Relaxed structures: In0.25Ga0.75As/Al0.0625Ga0.9375As0.875P0.125 on GaAs(001)

Each layer is strained to the substrate's lattice, and an alloy is one quasirandom cell.

A superlattice of the two layers (Al2As44Ga39In7P4), relaxed in r2SCAN:
96
Lattice="7.9917 0 0 0 7.9917 0 0 0 34.4002" pbc="T T T"
Ga 4.05 0.001 0.742
Ga 4.049 3.996 0.718
Ga 7.931 4.037 0.662
In 7.947 7.952 0.697
As 1.979 4.007 2.002
As 2.086 7.987 2.123
As 6.004 3.995 2.215
As 5.92 0.006 2.31
In 1.996 2.034 3.675
Ga 5.989 2.019 3.706
In 2.01 5.962 3.692
Ga 5.98 5.976 3.675
As 4.078 2.012 5.219
As 7.905 2.002 5.221
As 4.104 5.979 5.204
As 7.884 5.99 5.186
Ga 4.045 4.007 6.611
Ga 7.938 4.012 6.619
Ga 4.046 7.979 6.608
Ga 7.942 7.975 6.614
As 2.01 4.079 7.944
As 2.001 7.904 7.963
As 5.992 0.003 8.097
As 5.977 3.994 8.079
In 2.021 2.007 9.495
Ga 5.978 2.013 9.499
Ga 2.022 5.977 9.47
Ga 5.982 5.981 9.489
As 7.988 5.907 10.86
As 4.015 5.993 10.943
As 4.106 1.995 11.04
As 7.888 2.087 10.959
Ga 4.043 4.017 12.411
Ga 7.937 4.021 12.408
Ga 4.062 7.968 12.415
In 7.933 7.966 12.424
As 1.993 3.999 13.728
As 2.102 0.001 13.806
As 5.986 4.023 13.928
As 5.899 7.974 14.026
In 2.021 2.016 15.391
Ga 5.964 2.024 15.386
In 2.014 5.98 15.391
Ga 5.968 5.975 15.422
As 4.093 2.013 16.946
As 7.889 1.993 16.88
As 4.082 5.981 16.945
As 7.897 6.001 16.897
Ga 7.91 0.006 18.314
Ga 4.032 4.003 18.348
Ga 7.949 3.991 18.282
Ga 4.073 7.987 18.345
As 1.975 4.006 19.678
As 1.984 7.985 19.663
P 6.005 7.985 19.737
As 6.013 4.001 19.758
Ga 6.001 1.948 21.087
Ga 1.99 1.995 21.067
Al 1.945 6.001 21.106
Ga 6.044 6.043 21.118
As 0.005 1.99 22.489
As 3.991 1.99 22.477
P 0.003 6.005 22.483
As 3.991 6.003 22.468
Ga 7.989 4.043 23.847
Ga 3.998 4 23.876
Ga 0.005 7.947 23.856
Ga 3.991 7.988 23.888
As 1.991 4.004 25.282
As 6.001 4.003 25.275
As 1.989 7.983 25.279
As 6.003 7.985 25.271
Ga 1.989 1.987 26.686
Ga 6.003 1.995 26.676
Ga 1.996 6.003 26.699
Ga 5.996 5.997 26.688
As 4.001 1.979 28.088
As 7.988 1.987 28.103
As 4 6.01 28.091
As 7.988 6.002 28.106
Ga 7.953 0 29.537
Ga 0.006 3.992 29.493
Ga 3.992 3.999 29.461
Ga 4.036 7.984 29.54
As 2.017 4.007 30.894
As 5.977 3.999 30.859
As 1.995 7.979 30.93
P 5.998 7.98 30.896
Ga 5.978 1.966 32.218
Ga 2.019 2.012 32.302
Al 1.972 5.977 32.349
Ga 6.016 6.015 32.257
As 7.959 2.077 33.617
P 7.955 5.909 33.615
As 4.036 1.989 33.708
As 4.034 6.004 33.71
